Relaxed surfaces of CoNiB (P4/mbm)

Miller indices refer to the conventional cell with roughly a = 5.0 Å, c = 4.2 Å. A slab's termination, or an adsorbate's site, needn't be the most stable one. Unless it was free, the lattice is the bulk crystal's, which may come from another functional.

A (001) slab (24 B, 24 Co and 24 Ni atoms), relaxed in r2SCAN with the first 24 atoms held:
72
Lattice="6.9585 0 0 0 7.058 0 0 0 25.508" pbc="T T F"
B 0 0 11.199
B 3.479 0 11.199
B 0 3.529 11.199
B 3.479 3.529 11.199
Co 5.219 0.636 12.214
Co 0.573 1.764 12.214
Co 2.906 1.764 12.214
Co 5.219 2.893 12.214
Co 1.74 4.165 12.214
Co 4.052 5.293 12.214
Co 6.386 5.293 12.214
Co 1.74 6.422 12.214
B 0 0 13.229
B 3.479 0 13.229
B 0 3.529 13.229
B 3.479 3.529 13.229
Ni 1.74 0.563 14.309
Ni 4.036 1.764 14.309
Ni 6.402 1.764 14.309
Ni 1.74 2.966 14.309
Ni 5.219 4.092 14.309
Ni 0.556 5.293 14.309
Ni 2.923 5.293 14.309
Ni 5.219 6.495 14.309
B 0 0 7.308
B 3.479 0 7.308
B 0 3.529 7.308
B 3.479 3.529 7.308
Co 5.219 0.608 7.997
Co 0.535 1.764 7.962
Co 2.944 1.764 7.962
Co 5.219 2.921 7.997
Co 1.74 4.137 7.997
Co 4.014 5.293 7.962
Co 6.423 5.293 7.962
Co 1.74 6.45 7.997
B 0 0 9.136
B 3.479 0 9.136
B 0 3.529 9.136
B 3.479 3.529 9.136
Ni 1.74 0.57 10.124
Ni 4.034 1.764 10.112
Ni 6.403 1.764 10.112
Ni 1.74 2.959 10.124
Ni 5.219 4.099 10.124
Ni 0.555 5.293 10.112
Ni 2.924 5.293 10.112
Ni 5.219 6.488 10.124
B 0 0 15.39
B 3.479 0 15.39
B 0 3.529 15.39
B 3.479 3.529 15.39
Co 5.219 0.617 16.406
Co 0.555 1.764 16.414
Co 2.924 1.764 16.414
Co 5.219 2.911 16.406
Co 1.74 4.146 16.406
Co 4.034 5.293 16.414
Co 6.404 5.293 16.414
Co 1.74 6.44 16.406
B 0 0 17.53
B 3.479 0 17.53
B 0 3.529 17.53
B 3.479 3.529 17.53
Ni 1.74 0.539 18.458
Ni 4.005 1.764 18.475
Ni 6.433 1.764 18.475
Ni 1.74 2.99 18.458
Ni 5.219 4.068 18.458
Ni 0.526 5.293 18.475
Ni 2.953 5.293 18.475
Ni 5.219 6.519 18.458

A (101) slab (32 B, 32 Co and 32 Ni atoms), relaxed in r2SCAN:
96
Lattice="8.1223 0 0 2.1608 7.9181 0 0 0 25.7439" pbc="T T F"
Co 5.523 3.2 7.046
Co 2.542 7.159 7.046
Ni 1.428 3.236 7.094
Ni 6.569 7.195 7.094
B 1.384 1.123 7.385
B 5.387 1.1 7.37
B 2.406 5.059 7.37
B 6.525 5.083 7.385
Co 7.465 1.64 7.498
Co 4.484 5.599 7.498
Ni 3.418 1.597 7.559
Ni 8.56 5.556 7.559
Ni 3.412 3.746 8.591
Co 7.464 3.675 8.562
Co 4.483 7.634 8.562
Ni 8.553 7.705 8.591
B 0.315 0.321 8.813
B 5.456 4.28 8.813
B 4.343 0.306 8.861
B 1.362 4.265 8.861
Co 1.331 2.151 9.152
Ni 5.375 2.157 9.171
Ni 2.395 6.117 9.171
Co 6.473 6.11 9.152
Co 3.319 1.598 10.224
Ni 7.407 1.585 10.211
Ni 4.426 5.544 10.211
Co 8.46 5.557 10.224
B 8.422 3.46 10.448
B 5.441 7.419 10.448
B 4.325 3.436 10.499
B 9.466 7.395 10.499
Ni 6.383 3.944 10.722
Ni 3.403 7.903 10.722
Co 5.296 0.049 10.754
Co 2.315 4.009 10.754
Ni 1.23 2.126 11.817
Co 5.293 2.07 11.788
Co 2.313 6.029 11.788
Ni 6.372 6.085 11.817
B 3.276 2.643 12.051
B 7.309 2.618 12.093
B 4.328 6.577 12.093
B 8.418 6.602 12.051
Ni 3.197 0.516 12.332
Co 7.269 0.519 12.332
Co 4.288 4.478 12.332
Ni 8.339 4.475 12.332
Ni 2.243 3.932 13.412
Co 6.294 3.93 13.412
Co 3.313 7.889 13.412
Ni 7.385 7.891 13.412
B 2.164 1.805 13.693
B 6.254 1.831 13.651
B 3.274 5.79 13.651
B 7.306 5.764 13.693
Ni 4.21 2.322 13.927
Ni 9.352 6.281 13.927
Co 8.269 2.378 13.956
Co 5.289 6.337 13.956
Co 3.126 0.44 14.99
Ni 7.179 0.504 15.022
Co 8.267 4.399 14.99
Ni 4.199 4.463 15.022
B 1.116 1.012 15.245
B 6.258 4.971 15.245
B 5.141 0.988 15.296
B 2.16 4.947 15.296
Co 2.122 2.851 15.52
Ni 6.156 2.863 15.533
Ni 3.175 6.822 15.533
Co 7.264 6.81 15.52
Co 4.109 2.297 16.592
Ni 8.187 2.291 16.573
Ni 5.207 6.25 16.573
Co 9.251 6.256 16.592
B 4.079 0.183 16.883
B 8.107 0.169 16.931
B 5.126 4.128 16.931
B 9.22 4.142 16.883
Ni 2.029 0.702 17.153
Co 6.099 0.774 17.181
Co 3.118 4.733 17.181
Ni 7.17 4.661 17.153
Co 6.098 2.808 18.246
Ni 2.022 2.851 18.185
Co 3.117 6.767 18.246
Ni 7.164 6.81 18.185
B 4.057 3.325 18.359
B 8.176 3.348 18.374
B 5.196 7.307 18.374
B 9.198 7.284 18.359
Ni 4.013 1.213 18.649
Ni 9.154 5.172 18.649
Co 8.04 1.248 18.698
Co 5.059 5.207 18.698

A (112) slab (24 B, 24 Co and 24 Ni atoms), relaxed in r2SCAN:
72
Lattice="7.058 0 0 0 8.1223 0 0 0 24.2132" pbc="T T F"
Co 5.293 4.703 7.144
Ni 5.293 0.664 7.164
Co 0.602 3.642 7.639
Co 2.927 3.642 7.639
B 3.629 1.636 7.719
B 6.957 1.636 7.719
B 3.608 5.738 7.696
B 6.979 5.738 7.696
Ni 0.522 7.708 7.678
Ni 3.007 7.708 7.678
Co 5.293 2.741 8.221
Ni 5.293 6.741 8.231
Co 1.764 1.655 8.534
Ni 1.764 5.716 8.557
B 3.531 2.668 9.388
B 7.056 2.668 9.388
B 0.01 6.753 9.414
B 3.519 6.753 9.414
Co 4.162 0.668 9.455
Co 6.424 0.668 9.455
Ni 4.092 4.725 9.462
Ni 6.495 4.725 9.462
Ni 1.764 3.679 9.963
Co 1.764 7.779 9.971
Ni 5.293 2.764 10.618
Co 5.293 6.813 10.618
Ni 0.568 1.755 11.209
Ni 2.961 1.755 11.209
Co 0.642 5.816 11.197
Co 2.887 5.816 11.197
B 0.014 7.823 11.189
B 3.515 7.823 11.189
B 0.006 3.792 11.25
B 3.523 3.792 11.25
Ni 5.293 0.729 11.847
Co 5.293 4.809 11.844
Co 1.764 3.834 12.369
Ni 1.764 7.914 12.366
B 3.542 0.82 13.024
B 7.044 0.82 13.024
Co 4.171 2.827 13.016
Co 6.416 2.827 13.016
B 3.535 4.851 12.963
B 7.052 4.851 12.963
Ni 4.097 6.888 13.004
Ni 6.49 6.888 13.004
Co 1.764 1.83 13.595
Ni 1.764 5.879 13.595
Co 5.293 0.865 14.242
Ni 5.293 4.964 14.25
B 3.539 1.89 14.799
B 7.048 1.89 14.799
Ni 0.563 3.918 14.752
Ni 2.966 3.918 14.752
B 0.002 5.975 14.825
B 3.527 5.975 14.825
Co 0.634 7.976 14.758
Co 2.895 7.976 14.758
Ni 5.293 2.928 15.656
Co 5.293 6.988 15.679
Ni 1.764 1.902 15.981
Co 1.764 5.903 15.992
Ni 4.051 0.935 16.535
Ni 6.536 0.935 16.535
B 0.079 2.905 16.517
B 3.45 2.905 16.517
B 0.1 7.007 16.494
B 3.429 7.007 16.494
Co 4.131 5.002 16.574
Co 6.456 5.002 16.574
Ni 1.764 7.979 17.049
Co 1.764 3.94 17.07

A (111) slab (32 B, 32 Co and 32 Ni atoms), relaxed in r2SCAN:
96
Lattice="7.058 0 0 0 10.8914 0 0 0 24.7262" pbc="T T F"
Co 0.601 1.039 7.148
Co 2.928 1.039 7.148
Ni 1.764 3.482 7.557
Ni 5.293 9 7.575
B 0.111 4.615 7.842
B 3.418 4.615 7.842
B 3.639 10.083 7.764
B 6.948 10.083 7.764
Co 5.293 0.468 7.931
Co 1.764 5.861 7.933
Ni 4.093 2.75 8.378
Ni 6.494 2.75 8.378
Ni 0.537 8.112 8.398
Ni 2.992 8.112 8.398
Co 5.293 4.965 8.598
Co 1.764 10.357 8.551
B 3.613 6.183 8.789
B 6.974 6.183 8.789
B 3.552 0.79 9.057
B 7.035 0.79 9.057
Ni 5.293 7.315 9.199
Ni 1.764 1.881 9.257
Co 4.163 9.782 9.707
Co 6.424 9.782 9.707
Co 0.64 4.334 9.757
Co 2.889 4.334 9.757
Ni 1.764 6.716 10.107
Ni 5.293 1.281 10.165
B 0 2.426 10.386
B 3.529 2.426 10.386
B 0 7.877 10.358
B 3.529 7.877 10.358
Co 5.293 3.62 10.571
Co 1.764 9.047 10.562
Ni 0.564 0.497 11.039
Ni 2.965 0.497 11.039
Ni 4.099 5.955 10.993
Ni 6.488 5.955 10.993
Co 5.293 8.285 11.425
Co 1.764 2.846 11.479
B 3.533 4.016 11.719
B 7.054 4.016 11.719
B 0.005 9.444 11.673
B 3.524 9.444 11.673
Ni 1.764 5.192 11.93
Ni 5.293 10.62 11.949
Co 0.637 7.548 12.344
Co 2.892 7.548 12.344
Co 4.166 2.12 12.382
Co 6.421 2.12 12.382
Ni 5.293 4.476 12.796
Ni 1.764 9.939 12.777
B 0.004 5.652 13.007
B 3.525 5.652 13.007
B 3.534 0.224 13.053
B 7.053 0.224 13.053
Co 5.293 6.822 13.247
Co 1.764 1.384 13.302
Ni 0.57 3.713 13.733
Ni 2.959 3.713 13.733
Ni 4.093 9.171 13.687
Ni 6.494 9.171 13.687
Co 5.293 0.621 14.164
Co 1.764 6.049 14.155
B 0 7.243 14.34
B 3.529 7.243 14.34
B 0 1.791 14.368
B 3.529 1.791 14.368
Ni 5.293 2.953 14.619
Ni 1.764 8.387 14.561
Co 4.169 5.335 14.969
Co 6.418 5.335 14.969
Co 0.634 10.778 15.019
Co 2.895 10.778 15.019
Ni 1.764 2.353 15.527
Ni 5.293 7.787 15.469
B 0.023 8.879 15.67
B 3.506 8.879 15.67
B 0.084 3.485 15.937
B 3.445 3.485 15.937
Co 1.764 4.704 16.129
Co 5.293 10.203 16.175
Ni 4.066 1.556 16.328
Ni 6.521 1.556 16.328
Ni 0.564 6.918 16.347
Ni 2.965 6.918 16.347
Co 5.293 3.807 16.794
Co 1.764 9.199 16.796
B 3.64 5.053 16.885
B 6.947 5.053 16.885
B 0.11 10.477 16.962
B 3.419 10.477 16.962
Ni 1.764 0.668 17.15
Ni 5.293 6.187 17.169
Co 4.13 8.63 17.579
Co 6.457 8.63 17.579

A (110) slab (16 B, 16 Co and 16 Ni atoms, net moment 0.8 μB), relaxed in r2SCAN with the first 18 atoms held:
48
Lattice="4.1893 0 0 0 7.058 0 0 0 26.7702" pbc="T T F"
Ni 2.095 1.764 11.672
Co 0 5.293 11.656
B 1.015 0 12.229
B 3.175 0 12.229
B 1.015 3.529 12.229
B 3.175 3.529 12.229
Co 0 1.764 12.802
Ni 2.095 5.293 12.785
Ni 2.095 0.563 13.969
Ni 2.095 2.966 13.969
Co 0 4.165 13.969
Co 0 6.422 13.969
Co 0 1.764 15.135
Ni 2.095 5.293 15.152
B 1.015 0 15.708
B 3.175 0 15.708
B 1.015 3.529 15.708
B 3.175 3.529 15.708
Ni 2.095 0.584 7.138
Ni 2.095 2.945 7.138
Co 0 4.143 7.116
Co 0 6.444 7.116
Co 0 1.764 8.109
Ni 2.095 5.293 8.073
B 1.042 -0.001 8.751
B 3.148 -0.001 8.751
B 1.042 3.53 8.751
B 3.148 3.53 8.751
Ni 2.095 1.764 9.341
Co 0 5.293 9.341
Co 0 0.634 10.483
Co 0 2.895 10.483
Ni 2.095 4.103 10.481
Ni 2.095 6.484 10.481
Ni 2.095 1.764 16.276
Co 0 5.293 16.302
Ni 2.095 4.091 17.42
Ni 2.095 6.496 17.42
Co 0 0.636 17.459
Co 0 2.893 17.459
Ni 2.095 1.764 18.692
Co 0 5.293 18.662
B 1.034 3.553 19.152
B 3.155 3.553 19.152
B 1.034 7.034 19.152
B 3.155 7.034 19.152
Co 0 1.764 19.714
Ni 2.095 5.293 19.661

A (310) slab (32 B, 32 Co and 32 Ni atoms, net moment 0.2 μB), relaxed in r2SCAN:
96
Lattice="4.1893 0 0 0 15.7379 0 0 0 25.5047" pbc="T T F"
Co 0 3.295 7.05
Co 0 6.084 7.103
Ni 2.095 11.148 7.114
Ni 2.095 13.852 7.203
B 0.893 1.498 7.407
B 3.296 1.498 7.407
B 1.198 9.369 7.422
B 2.992 9.369 7.422
Ni 2.095 7.529 7.534
Co 0 12.783 7.548
Co 0 15.393 7.529
Ni 2.095 4.988 7.59
Co 0 10.662 8.423
Ni 2.095 0.257 8.468
Ni 2.095 2.792 8.455
Co 0 8.115 8.485
B 1.054 6.241 8.84
B 3.135 6.241 8.84
B 0.988 14.101 8.853
B 3.201 14.101 8.853
Co 0 4.395 9.08
Ni 2.095 12.264 9.143
Co 0 1.735 9.229
Ni 2.095 9.685 9.249
Ni 2.095 4.875 10.143
Co 0 15.442 10.149
Ni 2.095 7.503 10.163
Co 0 12.787 10.176
B 1.041 3.078 10.407
B 3.148 3.078 10.407
B 0.958 10.965 10.403
B 3.231 10.965 10.403
Ni 2.095 14.374 10.636
Ni 2.095 1.246 10.671
Co 0 6.437 10.651
Co 0 9.106 10.661
Co 0 1.733 11.726
Co 0 4.415 11.672
Ni 2.095 9.598 11.71
Ni 2.095 12.222 11.718
B 1.009 7.777 11.964
B 3.18 7.777 11.964
B 1.023 15.644 11.979
B 3.166 15.644 11.979
Ni 2.095 3.336 12.227
Ni 2.095 5.95 12.25
Co 0 11.145 12.263
Co 0 13.811 12.252
Co 0 9.119 13.242
Ni 2.095 1.191 13.278
Co 0 6.454 13.253
Ni 2.095 14.315 13.255
B 1.023 4.62 13.526
B 3.166 4.62 13.526
B 1.009 12.487 13.54
B 3.18 12.487 13.54
Co 0 0.111 13.833
Co 0 2.794 13.778
Ni 2.095 8.042 13.787
Ni 2.095 10.667 13.794
Ni 2.095 3.281 14.833
Co 0 11.158 14.844
Ni 2.095 5.89 14.869
Co 0 13.827 14.854
B 1.041 1.449 15.098
B 3.148 1.449 15.098
B 0.958 9.299 15.101
B 3.231 9.299 15.101
Co 0 7.477 15.329
Ni 2.095 12.762 15.342
Co 0 4.823 15.355
Ni 2.095 15.389 15.362
Co 0 2.791 16.276
Ni 2.095 10.579 16.255
Co 0 0.131 16.425
Ni 2.095 8 16.362
B 0.988 6.164 16.652
B 3.201 6.164 16.652
B 1.054 14.023 16.665
B 3.135 14.023 16.665
Ni 2.095 4.27 17.037
Co 0 12.15 17.019
Ni 2.095 1.735 17.05
Co 0 9.603 17.082
Ni 2.095 15.276 17.915
Co 0 4.871 17.975
Co 0 7.481 17.956
Ni 2.095 12.736 17.971
B 0.893 3.028 18.098
B 3.296 3.028 18.098
B 1.198 10.896 18.083
B 2.992 10.896 18.083
Ni 2.095 6.413 18.302
Ni 2.095 9.117 18.391
Co 0 14.18 18.402
Co 0 1.231 18.455
